Relaxed surfaces of AgZnMn4Se8 (F-43m)

Miller indices refer to the conventional cell with roughly a = 10.7 Å. A slab's termination, or an adsorbate's site, needn't be the most stable one. Unless it was free, the lattice is the bulk crystal's, which may come from another functional.

A (100) slab with N added as an adsorbate (4 Ag, 16 Mn, 1 N, 32 Se and 4 Zn atoms, net moment 59 μB), relaxed in r2SCAN with the first 29 atoms held:
57
Lattice="7.5713 0 0 0 15.1427 0 0 0 25.1075" pbc="T T F"
Ag 0 0 6.324
Se 2.067 3.855 7.038
Se 5.505 3.855 7.038
Se 2.067 11.288 7.038
Se 5.505 11.288 7.038
Se 2.255 0 7.231
Se 5.316 0 7.231
Mn 3.786 2.065 7.354
Mn 3.786 5.678 7.391
Se 2.111 7.571 7.354
Se 5.46 7.571 7.354
Mn 3.786 9.464 7.391
Mn 3.786 13.078 7.354
Zn 0 3.761 8.491
Zn 0 11.382 8.491
Se 3.786 1.709 9.835
Se 3.786 5.863 9.835
Se 3.786 9.28 9.835
Se 3.786 13.434 9.835
Mn 1.906 0 9.956
Mn 5.666 0 9.956
Mn 1.906 7.571 9.956
Mn 5.666 7.571 9.956
Se 0 1.767 10.054
Se 0 5.804 10.054
Se 0 9.339 10.054
Se 0 13.375 10.054
Ag 3.786 3.786 11.304
Ag 3.786 11.357 11.304
Mn 0 1.857 12.586
Se 1.731 7.592 12.551
Se 5.791 7.572 12.591
Se 5.805 0.014 12.747
Mn 7.549 5.598 12.676
Mn 7.555 9.484 12.687
Se 1.664 11.362 12.658
Se 5.906 11.375 12.66
Se 1.797 0.017 12.763
Se 1.682 3.712 12.769
Mn 0.01 13.273 12.768
Se 5.867 3.68 12.859
Zn 3.739 8.039 13.872
Zn 3.819 0.064 14.302
Ag 0.118 0.285 15.032
Mn 1.786 3.705 15.247
Se 0.038 5.477 15.167
Se 0.002 9.686 15.203
Mn 1.945 11.361 15.156
Mn 5.638 11.365 15.157
Mn 5.755 3.786 15.343
Se 3.805 2.185 15.584
Se 3.792 9.706 15.601
Se 0.012 12.9 15.571
Se 3.793 13.037 15.559
N 4.704 5.08 15.826
Se 3.136 5.818 15.796
Se 7.564 2.401 16.36

A (100) slab with N added as an adsorbate (4 Ag, 16 Mn, 1 N, 32 Se and 4 Zn atoms, net moment 57 μB), relaxed in r2SCAN with the first 29 atoms held:
57
Lattice="7.5713 0 0 0 15.1427 0 0 0 25.1075" pbc="T T F"
Se 0 2.375 6.749
Se 0 12.767 6.749
Se 3.786 5.529 7.05
Se 3.786 9.614 7.05
Se 3.786 2.138 7.096
Se 3.786 13.005 7.096
Mn 1.935 3.853 7.371
Mn 5.636 3.853 7.371
Se 0 5.536 7.426
Se 0 9.606 7.426
Mn 1.935 11.29 7.371
Mn 5.636 11.29 7.371
Ag 0 0 7.627
Zn 3.786 0 8.481
Zn 3.786 7.571 8.481
Se 1.709 3.786 9.835
Se 5.863 3.786 9.835
Se 1.709 11.357 9.835
Se 5.863 11.357 9.835
Mn 0 1.906 9.956
Mn 0 5.666 9.956
Mn 0 9.477 9.956
Mn 0 13.237 9.956
Se 1.767 0 10.054
Se 5.804 0 10.054
Se 1.767 7.571 10.054
Se 5.804 7.571 10.054
Ag 3.786 3.786 11.304
Ag 3.786 11.357 11.304
Se 0 5.783 12.557
Se 3.786 5.923 12.584
Se 3.786 9.197 12.569
Se 0 9.336 12.565
Se 3.786 1.636 12.653
Se 0 1.714 12.698
Mn 1.873 7.56 12.666
Mn 5.698 7.56 12.666
Se 0 13.37 12.66
Se 3.786 13.421 12.833
Mn 1.896 15.092 12.761
Mn 5.675 15.092 12.761
Zn 0 3.756 14.145
Zn 0 11.371 14.101
Mn 3.786 5.675 15.075
Mn 3.786 9.464 15.05
Mn 3.786 2.066 15.159
Se 2.114 7.573 15.184
Se 5.457 7.573 15.184
Se 2.247 15.134 15.353
Se 5.324 15.134 15.353
Se 2.084 3.864 15.52
Se 5.488 3.864 15.52
Se 2.087 11.25 15.495
Se 5.484 11.25 15.495
Mn 3.786 13.091 15.657
Ag 0 0.032 16.316
N 3.786 13.244 17.185

A (100) slab (4 Ag, 16 Mn, 32 Se and 4 Zn atoms, net moment 60 μB), relaxed in r2SCAN with the first 29 atoms held:
56
Lattice="7.5713 0 0 0 15.1427 0 0 0 25.1075" pbc="T T F"
Se 0 2.375 6.749
Se 0 12.767 6.749
Se 3.786 5.529 7.05
Se 3.786 9.614 7.05
Se 3.786 2.138 7.096
Se 3.786 13.005 7.096
Mn 1.935 3.853 7.371
Mn 5.636 3.853 7.371
Se 0 5.536 7.426
Se 0 9.606 7.426
Mn 1.935 11.29 7.371
Mn 5.636 11.29 7.371
Ag 0 0 7.627
Zn 3.786 0 8.481
Zn 3.786 7.571 8.481
Se 1.709 3.786 9.835
Se 5.863 3.786 9.835
Se 1.709 11.357 9.835
Se 5.863 11.357 9.835
Mn 0 1.906 9.956
Mn 0 5.666 9.956
Mn 0 9.477 9.956
Mn 0 13.237 9.956
Se 1.767 0 10.054
Se 5.804 0 10.054
Se 1.767 7.571 10.054
Se 5.804 7.571 10.054
Ag 3.786 3.786 11.304
Ag 3.786 11.357 11.304
Se 3.784 1.636 12.639
Se 0 5.82 12.562
Se 3.787 5.917 12.613
Se 3.786 9.226 12.608
Se 7.57 9.352 12.567
Se 7.568 1.789 12.65
Mn 1.887 7.579 12.691
Mn 5.684 7.58 12.689
Se 7.567 13.37 12.694
Se 3.781 13.478 12.69
Mn 1.856 15.137 12.803
Mn 5.708 15.136 12.797
Zn 7.569 3.86 14.089
Zn 7.565 11.341 14.175
Mn 3.783 1.952 15.141
Mn 3.784 5.653 15.116
Mn 3.785 9.458 15.101
Se 2.113 7.566 15.221
Se 5.458 7.566 15.218
Mn 3.783 13.095 15.181
Se 2.146 0.038 15.394
Se 5.421 0.037 15.38
Se 2.061 3.772 15.541
Se 5.505 3.772 15.545
Se 2.088 11.26 15.533
Se 5.48 11.261 15.538
Ag 7.569 1.567 15.707

A (100) slab with H added as an adsorbate (4 Ag, 1 H, 16 Mn, 32 Se and 4 Zn atoms, net moment 61 μB), relaxed in RPBE with the first 41 atoms held:
57
Lattice="7.691 0 0 0 15.3819 0 0 0 25.2767" pbc="T T F"
Ag 0 0 6.267
Se 2.135 3.923 7.026
Se 5.556 3.923 7.026
Se 2.135 11.459 7.026
Se 5.556 11.459 7.026
Se 2.289 0 7.265
Se 5.402 0 7.265
Mn 3.845 2.098 7.383
Mn 3.845 5.777 7.427
Se 2.168 7.691 7.389
Se 5.523 7.691 7.389
Mn 3.845 9.605 7.427
Mn 3.845 13.284 7.383
Zn 0 3.819 8.506
Zn 0 11.563 8.506
Se 3.845 1.719 9.884
Se 3.845 5.972 9.884
Se 3.845 9.41 9.884
Se 3.845 13.663 9.884
Mn 1.944 0 10.014
Mn 5.747 0 10.014
Mn 1.944 7.691 10.014
Mn 5.747 7.691 10.014
Se 0 1.771 10.136
Se 0 5.92 10.136
Se 0 9.462 10.136
Se 0 13.611 10.136
Ag 3.845 3.845 11.388
Ag 3.845 11.536 11.388
Se 1.771 0 12.64
Se 5.92 0 12.64
Se 1.771 7.691 12.64
Se 5.92 7.691 12.64
Mn 0 1.944 12.763
Mn 0 5.747 12.763
Mn 0 9.635 12.763
Mn 0 13.438 12.763
Se 1.719 3.845 12.892
Se 5.972 3.845 12.892
Se 1.719 11.536 12.892
Se 5.972 11.536 12.892
Zn 3.845 14.674 13.868
Zn 3.845 7.782 14.24
Se 0 5.825 15.315
Se 0 9.784 15.333
Ag 0 0.205 15.356
Mn 1.902 4.157 15.417
Mn 5.789 4.157 15.417
Mn 1.938 11.465 15.383
Mn 5.753 11.465 15.383
Se 3.845 2.416 15.773
Se 3.845 5.777 15.758
Se 3.845 9.823 15.758
Se 3.845 13.146 15.77
Se 0 13.04 15.919
Se 0 2.654 16.196
H 3.845 2.375 17.257

A (100) slab with H added as an adsorbate (4 Ag, 1 H, 16 Mn, 32 Se and 4 Zn atoms, net moment 61 μB), relaxed in RPBE with the first 41 atoms held:
57
Lattice="7.691 0 0 0 15.3819 0 0 0 25.2767" pbc="T T F"
Se 0 2.445 6.718
Se 0 12.937 6.718
Se 3.845 5.583 7.032
Se 3.845 9.799 7.032
Se 3.845 2.211 7.087
Se 3.845 13.171 7.087
Mn 1.96 3.912 7.402
Mn 5.731 3.912 7.402
Mn 1.96 11.47 7.402
Mn 5.731 11.47 7.402
Ag 0 0 7.521
Se 0 5.597 7.468
Se 0 9.785 7.468
Zn 3.845 0 8.505
Zn 3.845 7.691 8.482
Se 1.719 3.845 9.884
Se 5.972 3.845 9.884
Se 1.719 11.536 9.884
Se 5.972 11.536 9.884
Mn 0 1.944 10.014
Mn 0 5.747 10.014
Mn 0 9.635 10.014
Mn 0 13.438 10.014
Se 1.771 0 10.136
Se 5.92 0 10.136
Se 1.771 7.691 10.136
Se 5.92 7.691 10.136
Ag 3.845 3.845 11.388
Ag 3.845 11.536 11.388
Se 0 1.771 12.64
Se 0 5.92 12.64
Se 0 9.462 12.64
Se 0 13.611 12.64
Mn 1.944 0 12.763
Mn 5.747 0 12.763
Mn 1.944 7.691 12.763
Mn 5.747 7.691 12.763
Se 3.845 1.719 12.892
Se 3.845 5.972 12.892
Se 3.845 9.41 12.892
Se 3.845 13.663 12.892
Zn 7.403 3.828 14.152
Zn 0.024 11.561 14.244
Mn 3.978 1.983 15.428
Mn 3.953 5.917 15.369
Se 5.603 7.776 15.43
Mn 3.879 9.64 15.352
Mn 3.878 13.263 15.392
Se 2.226 7.734 15.453
Se 2.087 3.929 15.567
Se 2.352 15.316 15.579
Se 5.48 15.273 15.569
Se 5.568 3.958 15.817
Se 2.155 11.466 15.755
Se 5.594 11.465 15.759
Ag 0.07 15.148 16.561
H 1.6 3.968 16.971

A (100) slab with O added as an adsorbate (4 Ag, 16 Mn, 1 O, 32 Se and 4 Zn atoms, net moment 60 μB), relaxed in r2SCAN with the first 29 atoms held:
57
Lattice="7.5713 0 0 0 15.1427 0 0 0 25.1075" pbc="T T F"
Se 0 2.375 6.749
Se 0 12.767 6.749
Se 3.786 5.529 7.05
Se 3.786 9.614 7.05
Se 3.786 2.138 7.096
Se 3.786 13.005 7.096
Mn 1.935 3.853 7.371
Mn 5.636 3.853 7.371
Se 0 5.536 7.426
Se 0 9.606 7.426
Mn 1.935 11.29 7.371
Mn 5.636 11.29 7.371
Ag 0 0 7.627
Zn 3.786 0 8.481
Zn 3.786 7.571 8.481
Se 1.709 3.786 9.835
Se 5.863 3.786 9.835
Se 1.709 11.357 9.835
Se 5.863 11.357 9.835
Mn 0 1.906 9.956
Mn 0 5.666 9.956
Mn 0 9.477 9.956
Mn 0 13.237 9.956
Se 1.767 0 10.054
Se 5.804 0 10.054
Se 1.767 7.571 10.054
Se 5.804 7.571 10.054
Ag 3.786 3.786 11.304
Ag 3.786 11.357 11.304
Se 7.514 9.306 12.531
Se 7.566 5.781 12.552
Se 3.799 5.918 12.598
Se 3.757 9.205 12.585
Se 3.879 1.677 12.672
Se 0.037 1.775 12.691
Mn 1.866 7.542 12.669
Mn 5.672 7.557 12.652
Se 3.782 13.485 12.74
Mn 1.913 0.044 12.815
Se 0.034 13.302 12.752
Mn 5.754 15.115 12.841
Zn 7.257 11.194 14.118
Zn 0.063 3.802 14.153
Mn 3.903 2.156 15.142
Mn 3.838 5.72 15.097
Mn 3.749 9.398 15.078
Se 2.068 7.538 15.213
Se 5.496 7.605 15.186
Mn 3.732 13.398 15.291
Se 2.258 0.288 15.415
Se 5.48 0.03 15.471
Se 2.162 3.926 15.53
Ag 0.117 13.804 15.529
Se 5.565 3.946 15.554
Se 5.254 11.36 15.562
Se 1.707 10.745 15.678
O 2.123 12.505 15.811

A (100) slab with O added as an adsorbate (4 Ag, 16 Mn, 1 O, 32 Se and 4 Zn atoms, net moment 60 μB), relaxed in r2SCAN with the first 29 atoms held:
57
Lattice="7.5713 0 0 0 15.1427 0 0 0 25.1075" pbc="T T F"
Ag 0 0 6.324
Se 2.067 3.855 7.038
Se 5.505 3.855 7.038
Se 2.067 11.288 7.038
Se 5.505 11.288 7.038
Se 2.255 0 7.231
Se 5.316 0 7.231
Mn 3.786 2.065 7.354
Mn 3.786 5.678 7.391
Se 2.111 7.571 7.354
Se 5.46 7.571 7.354
Mn 3.786 9.464 7.391
Mn 3.786 13.078 7.354
Zn 0 3.761 8.491
Zn 0 11.382 8.491
Se 3.786 1.709 9.835
Se 3.786 5.863 9.835
Se 3.786 9.28 9.835
Se 3.786 13.434 9.835
Mn 1.906 0 9.956
Mn 5.666 0 9.956
Mn 1.906 7.571 9.956
Mn 5.666 7.571 9.956
Se 0 1.767 10.054
Se 0 5.804 10.054
Se 0 9.339 10.054
Se 0 13.375 10.054
Ag 3.786 3.786 11.304
Ag 3.786 11.357 11.304
Mn 7.547 1.866 12.587
Se 1.78 7.579 12.585
Se 5.824 7.592 12.571
Se 1.658 11.371 12.641
Se 5.916 11.362 12.64
Se 1.755 0.039 12.736
Se 1.651 3.714 12.734
Mn 7.569 5.63 12.659
Mn 0.012 9.477 12.69
Se 5.77 0.034 12.758
Se 5.877 3.72 12.826
Mn 7.562 13.283 12.78
Zn 3.824 7.894 13.991
Zn 3.741 0.116 14.295
Ag 7.434 0.361 15.06
Se 0.024 5.575 15.13
Mn 1.947 11.377 15.135
Mn 5.631 11.379 15.134
Se 0.005 9.702 15.2
Mn 1.792 3.772 15.25
Mn 5.607 3.956 15.294
Se 3.494 5.689 15.491
Se 7.57 12.954 15.486
Se 3.784 13.054 15.524
Se 3.72 2.203 15.619
Se 3.796 9.721 15.578
Se 7.471 2.547 16.278
O 4.797 5.094 16.543

A (311) slab (4 Ag, 16 Mn, 32 Se and 4 Zn atoms, net moment 60 μB), relaxed in r2SCAN with the first 22 atoms held:
56
Lattice="7.5723 0 0 -3.7862 12.5573 0 0 0 27.3154" pbc="T T F"
Mn 1.88 4 11.308
Mn 5.693 4 11.308
Mn 0 10.282 11.331
Zn 3.786 7.991 11.72
Se 0 5.598 11.929
Se 3.786 5.557 12.15
Se -1.711 11.932 12.24
Se 1.711 11.932 12.24
Mn 3.786 1.125 12.934
Se 2.018 2.892 13.658
Se 5.554 2.892 13.658
Se 0 9.352 13.699
Se 3.786 9.208 13.872
Ag 0 6.849 14.141
Mn -1.88 10.849 14.536
Mn 1.88 10.849 14.536
Mn 3.786 4.574 14.56
Zn 0 2.283 14.949
Se 0 12.448 15.158
Se 3.786 12.406 15.379
Se 2.075 6.224 15.469
Se 5.497 6.224 15.469
Se 3.747 8.554 6.837
Se 6.033 1.846 7.159
Se -0.01 8.1 7.488
Mn -1.975 9.615 8.142
Ag 3.589 6.456 8.191
Mn 1.925 9.63 8.151
Mn -0.292 3.423 8.416
Se 3.767 11.275 8.358
Zn 4.693 0.955 8.83
Se 1.622 4.99 8.943
Se 0.055 11.241 8.911
Se 5.705 5.22 9.03
Mn -0.019 6.844 9.695
Se 1.745 8.54 10.52
Se -1.748 8.59 10.519
Se 3.837 2.329 10.66
Se 0.019 2.378 10.655
Ag 3.785 12.283 10.696
Mn 3.779 7.917 16.225
Se 3.81 3.575 16.925
Se -2.022 9.663 16.881
Se 2.047 9.711 16.907
Se -0.067 3.555 17.061
Zn 0.031 8.529 17.535
Ag 3.976 0.938 17.604
Mn 5.619 5.183 17.71
Mn 1.903 5.063 17.761
Mn 3.898 11.464 17.798
Se 3.754 6.64 18.479
Se -0.02 6.488 18.729
Se 6.181 0.464 18.931
Mn 0.534 1.96 18.866
Se 1.942 0.017 19.007
Se 1.996 3.622 19.745

A (311) slab (4 Ag, 16 Mn, 32 Se and 4 Zn atoms, net moment 60 μB), relaxed in r2SCAN with the first 22 atoms held:
56
Lattice="7.5723 0 0 -3.7862 12.5573 0 0 0 27.3154" pbc="T T F"
Se 1.768 1.75 11.847
Se 5.805 1.75 11.847
Se 3.786 8.21 11.888
Se 0 8.067 12.061
Ag 3.786 5.708 12.33
Mn 0 3.433 12.749
Mn -1.907 9.707 12.725
Mn 1.907 9.707 12.725
Zn 3.786 1.142 13.138
Se 3.786 11.306 13.347
Se 0 11.265 13.568
Se 1.711 5.082 13.658
Se 5.861 5.082 13.658
Mn 0 6.833 14.351
Se 0 2.503 15.117
Se -1.768 8.6 15.076
Se 1.768 8.6 15.076
Se 3.786 2.359 15.289
Ag 0 0 15.559
Mn 1.88 4 15.954
Mn 5.693 4 15.954
Mn 0 10.282 15.977
Se 5.624 4.36 7.455
Se 3.665 1.729 8.309
Mn 4.203 5.983 8.439
Se 2.238 7.492 8.509
Se -1.796 7.831 8.466
Se -0.084 1.287 8.855
Mn 1.78 2.798 9.529
Mn 5.601 2.917 9.453
Mn 3.873 9.093 9.546
Ag 0.048 12.128 9.586
Zn 0.157 6.971 9.806
Se 3.641 4.344 10.159
Se -0.027 4.46 10.349
Se 2.092 10.784 10.367
Se -2.062 10.859 10.377
Mn 7.558 0.012 11.093
Zn 3.794 8.124 16.442
Se 3.813 5.613 16.647
Se 0.024 5.652 16.649
Se -1.667 11.96 16.765
Se 1.663 11.988 16.755
Mn 3.781 1.092 17.64
Se 1.962 2.789 18.29
Se 5.498 2.899 18.333
Se 0.04 9.263 18.364
Ag 1.156 6.797 18.653
Se 3.783 9.172 18.656
Zn -0.093 1.669 18.916
Mn 3.552 4.699 18.993
Mn -1.903 10.845 19.023
Mn 1.907 10.848 19.003
Se 0.016 12.303 19.832
Se 3.767 12.176 20.089
Se 2.923 6.477 20.408

A (311) slab (4 Ag, 16 Mn, 32 Se and 4 Zn atoms, net moment 60 μB), relaxed in r2SCAN with the first 24 atoms held:
56
Lattice="7.5723 0 0 -3.7862 12.5573 0 0 0 28.553" pbc="T T F"
Se 0 12.448 11.446
Se 3.786 12.406 11.666
Se 2.075 6.224 11.756
Se 5.497 6.224 11.756
Mn 3.786 7.975 12.45
Se 3.786 3.644 13.215
Se -2.018 9.741 13.174
Se 2.018 9.741 13.174
Se 0 3.5 13.388
Ag 3.786 1.142 13.658
Mn 1.907 5.141 14.053
Mn 5.666 5.141 14.053
Mn 3.786 11.424 14.076
Zn 0 9.133 14.465
Se 3.786 6.74 14.675
Se 0 6.698 14.895
Se 1.711 0.516 14.985
Se 5.861 0.516 14.985
Mn 0 2.267 15.679
Se 1.768 4.033 16.403
Se 5.805 4.033 16.403
Se 3.786 10.494 16.444
Se 0 10.35 16.617
Ag 3.786 7.991 16.887
Mn 0 11.004 7.792
Se -1.875 12.412 8.302
Se 1.875 12.412 8.302
Ag 0 1.698 8.509
Mn 3.786 1.275 9.333
Se 0 9.485 9.694
Se 2.026 3.031 9.807
Se 5.546 3.031 9.807
Se 3.786 9.272 10.189
Mn -1.916 10.909 10.724
Mn 1.916 10.909 10.724
Ag 0 7.23 10.776
Mn 3.786 4.53 10.888
Zn 0 2.319 11.243
Mn 0 5.649 17.274
Mn -1.902 12.007 17.295
Mn 1.902 12.007 17.295
Zn 3.786 3.389 17.756
Se 0 1.025 17.923
Se -1.624 7.401 17.996
Se 1.624 7.401 17.996
Se 3.786 0.95 18.058
Mn 0 9.114 18.877
Se -1.776 10.765 19.525
Se 1.776 10.765 19.525
Se 0 4.699 19.591
Zn 3.786 9.522 19.849
Se 3.786 4.6 19.896
Mn 1.904 6.246 20.222
Mn 5.669 6.246 20.222
Se 0 7.735 21.028
Se 3.786 7.574 21.242

A (211) slab (5 Ag, 20 Mn, 40 Se and 5 Zn atoms, net moment 75 μB), relaxed in r2SCAN with the first 35 atoms held:
70
Lattice="7.5723 0 0 0 18.5483 0 0 0 27.5157" pbc="T T F"
Zn 0 1.546 11.572
Mn 3.786 3.87 11.588
Ag 0 6.183 11.572
Se 0 8.724 11.572
Mn 0 13.122 11.572
Se 0 17.622 11.572
Se 3.786 8.553 11.717
Se 1.768 14.735 12.592
Se 5.805 14.735 12.592
Mn 1.88 10.053 12.657
Mn 5.693 10.053 12.657
Se 2.075 5.336 12.77
Se 5.497 5.336 12.77
Se 0 11.518 13.548
Ag 3.786 0 13.758
Se 3.786 2.541 13.758
Mn 3.786 6.939 13.758
Se 3.786 11.439 13.758
Zn 3.786 13.911 13.758
Mn 0 16.235 13.773
Se 0 2.37 13.903
Mn 1.907 3.87 14.843
Mn 5.666 3.87 14.843
Se 2.018 8.553 14.778
Se 5.554 8.553 14.778
Se 1.711 17.701 14.956
Se 5.861 17.701 14.956
Se 3.786 5.336 15.734
Mn 0 0.756 15.944
Se 0 5.256 15.944
Zn 0 7.728 15.944
Ag 0 12.366 15.944
Se 0 14.907 15.944
Mn 3.786 10.053 15.959
Se 3.786 14.735 16.089
Mn 3.786 17.098 7.42
Se 1.886 18.292 8.245
Se 5.686 18.292 8.245
Ag 0 1.547 8.755
Se 3.786 15.219 8.969
Ag 3.786 12.828 9.537
Se 0 14.799 9.549
Mn 3.786 0.895 9.553
Mn 0 10.3 9.733
Se 2.026 2.555 10.325
Se 5.547 2.555 10.325
Mn 1.863 16.307 10.358
Mn 5.709 16.307 10.358
Se 1.843 11.614 10.547
Se 5.73 11.614 10.547
Se 3.786 17.642 11.359
Se 1.754 2.328 16.847
Se 5.819 2.328 16.847
Zn 3.786 1.091 16.877
Se 2.156 11.629 16.962
Se 5.416 11.629 16.962
Mn 1.876 16.226 17.039
Mn 5.697 16.226 17.039
Se 0 17.715 17.913
Se 3.786 8.68 18.044
Se 3.786 17.556 18.029
Mn 3.786 13.145 18.128
Se 0 8.542 18.29
Mn 1.878 10.085 18.941
Mn 5.694 10.085 18.941
Se 2.005 14.66 19.043
Se 5.567 14.66 19.043
Zn 0 13.373 19.159
Se 3.786 11.406 20
Se 0 11.212 20.184

A (511) slab (5 Ag, 20 Mn, 40 Se and 5 Zn atoms, net moment 75 μB), relaxed in r2SCAN with the first 33 atoms held:
70
Lattice="7.5723 0 0 -3.7862 19.6735 0 0 0 27.0744" pbc="T T F"
Ag 0 14.573 11.322
Se 3.786 0.589 11.406
Se -2.018 10.59 11.494
Se 2.018 10.59 11.494
Se 0 0.584 11.631
Mn 3.786 12.397 12.108
Se 3.786 4.582 12.536
Se 0 4.468 12.729
Se -2.075 14.174 12.734
Se 2.075 14.174 12.734
Zn 0 10.201 12.868
Mn 1.907 6.196 13.116
Mn 5.666 6.196 13.116
Mn 3.786 16.015 13.131
Ag 3.786 2.186 13.383
Se 3.786 7.875 13.467
Se -2.018 17.876 13.555
Se 2.018 17.876 13.555
Se 0 7.87 13.692
Mn 0 0.01 14.169
Se 3.786 11.869 14.597
Se 1.711 1.787 14.795
Se 5.861 1.787 14.795
Se 0 11.755 14.79
Zn 0 17.488 14.928
Mn 0 3.628 15.192
Mn -1.907 13.483 15.177
Mn 1.907 13.483 15.177
Ag 3.786 9.472 15.444
Se 3.786 15.162 15.528
Se 1.768 5.489 15.616
Se 5.805 5.489 15.616
Se 0 15.157 15.753
Mn 0 18.153 8.172
Ag 0 1.859 8.271
Se -1.865 19.667 8.38
Se 1.865 19.667 8.38
Mn 3.786 1.606 9.117
Se 2.036 3.417 9.282
Se 5.536 3.417 9.282
Mn 3.786 5.147 10.093
Se 0 16.932 10.273
Se 2.071 7.046 10.538
Se 5.502 7.046 10.538
Ag 0 8.703 10.523
Se 3.786 16.887 10.714
Zn 0 2.963 10.807
Mn -1.91 18.595 10.973
Mn 1.91 18.595 10.973
Mn 3.786 8.775 11.191
Mn 0 7.21 16.229
Se -1.622 9.07 16.627
Se 1.622 9.07 16.627
Se 3.786 19.153 16.687
Se 0 19.077 16.934
Mn 1.924 1.092 17.13
Mn 5.648 1.092 17.13
Zn 3.786 4.986 17.1
Mn 0 10.907 17.209
Se 0 2.681 17.632
Se -1.771 12.653 17.581
Se 1.771 12.653 17.581
Se 3.786 2.612 17.9
Zn 3.786 11.47 18.082
Se 0 6.665 18.672
Se 3.786 6.604 18.974
Mn 1.909 8.291 19.007
Mn 5.663 8.291 19.007
Se 0 9.901 19.547
Se 3.786 9.782 19.785

A (100) slab (2 Ag, 8 Mn, 16 Se and 2 Zn atoms, net moment 30 μB), relaxed in r2SCAN with the first 14 atoms held:
28
Lattice="7.5723 0 0 0 7.5723 0 0 0 23.8589" pbc="T T F"
Zn 0 3.786 9.877
Se 3.786 1.711 11.087
Se 3.786 5.861 11.087
Mn 1.907 0 11.206
Mn 5.666 0 11.206
Se 0 1.768 11.304
Se 0 5.805 11.304
Ag 3.786 3.786 12.554
Se 1.768 0 13.804
Se 5.805 0 13.804
Mn 0 1.907 13.903
Mn 0 5.666 13.903
Se 1.711 3.786 14.022
Se 5.861 3.786 14.022
Ag 0 0 7.57
Se 2.022 3.786 8.312
Se 5.55 3.786 8.312
Se 2.248 0 8.478
Se 5.324 0 8.478
Mn 3.786 2.039 8.612
Mn 3.786 5.533 8.612
Zn 3.786 0 15.388
Se 0 2.118 16.487
Mn 1.926 3.786 16.463
Mn 5.646 3.786 16.463
Se 0 5.454 16.487
Se 3.786 2.103 16.789
Se 3.786 5.47 16.789

A (210) slab (5 Ag, 20 Mn, 40 Se and 5 Zn atoms, net moment 75 μB), relaxed in r2SCAN with the first 28 atoms held:
70
Lattice="10.7089 0 0 -5.3544 11.9729 0 0 0 25.8932" pbc="T T F"
Se -1.467 8.922 10.738
Mn 9.361 2.98 10.915
Se 1.25 3.112 10.871
Mn -4.006 8.975 10.898
Se 6.822 2.821 10.968
Se 4.104 9.019 11.03
Zn 2.677 1.197 11.509
Se -1.25 5.348 11.989
Mn 1.348 5.392 12.121
Se -4.104 11.255 12.148
Mn 4.006 11.387 12.104
Se 1.467 11.547 12.051
Se 3.887 5.445 12.281
Ag 0 9.578 12.707
Se 9.242 1.738 13.133
Mn 6.703 1.792 13.293
Mn 4.006 7.77 13.31
Se 6.604 7.901 13.266
Se 4.104 1.836 13.424
Se 1.467 7.61 13.363
Zn -2.677 5.986 13.904
Se 1.467 4.363 14.445
Se 4.104 10.137 14.384
Se 6.604 4.072 14.542
Mn 4.006 4.203 14.498
Mn -4.006 10.181 14.516
Se -1.467 10.235 14.675
Ag 0 2.395 15.101
Se 1.699 2.477 6.982
Se 4.273 7.885 7.295
Se -1.667 7.864 7.447
Se 6.352 2.129 7.757
Mn 6.575 7.993 7.804
Mn 3.974 2.412 7.896
Se 3.677 4.825 8.004
Ag 0.53 0.722 8.328
Se 1.153 10.412 8.336
Mn 1.316 4.36 8.565
Mn -1.319 10.091 8.58
Se -3.848 10.282 8.597
Se -1.214 4.281 8.704
Zn 2.667 8.573 9.005
Se 4.059 0.516 9.554
Mn 6.63 0.601 9.684
Mn -1.357 6.615 9.684
Se 1.192 6.605 9.715
Se 6.822 6.635 9.819
Se 9.212 0.642 9.855
Ag 5.121 4.558 10.084
Se 3.917 6.555 15.568
Se 1.533 0.441 15.714
Se 6.613 0.649 15.698
Mn 4.057 0.497 15.784
Se -1.272 6.638 15.841
Mn 1.327 6.672 15.795
Zn 2.694 10.67 16.38
Se 4.134 2.818 16.795
Mn 6.931 2.913 16.85
Se -3.844 8.795 16.806
Mn -1.327 9.018 16.81
Zn 1.907 3.633 16.874
Ag 5.957 6.322 17.069
Se 1.155 8.859 17.058
Se 9.325 2.42 17.324
Mn -1.278 4.861 17.662
Mn -4.108 11.037 17.713
Se 1.109 5.44 18.096
Se -1.644 11.144 18.058
Se 4.291 11.32 18.128
Se 7.163 4.702 18.55

A (111) slab (2 Ag, 8 Mn, 16 Se and 2 Zn atoms, net moment 30 μB), relaxed in r2SCAN with the first 11 atoms held:
28
Lattice="7.5723 0 0 -3.7862 6.5578 0 0 0 25.9761" pbc="T T F"
Se 0 4.372 11.598
Se 2.018 1.165 11.769
Se 5.554 1.165 11.769
Se 3.786 4.227 11.769
Zn 0 0 12.593
Mn 3.786 2.186 13.383
Ag 0 4.372 14.139
Se 3.786 0.21 14.986
Se 2.075 3.174 14.986
Se 5.497 3.174 14.986
Se 0 0 15.065
Mn 0 4.372 7.628
Ag 0 0 7.735
Se 0 2.277 8.781
Se -1.815 5.42 8.781
Se 1.815 5.42 8.781
Se 3.786 2.186 8.891
Mn 3.786 0.037 10.253
Mn 1.925 3.261 10.253
Mn 5.647 3.261 10.253
Mn 1.903 1.098 16.458
Mn 5.67 1.098 16.458
Mn 3.786 4.361 16.458
Zn 0 4.372 17.449
Se 0 2.028 17.835
Se 3.786 2.186 17.779
Se -2.03 5.544 17.835
Se 2.03 5.544 17.835
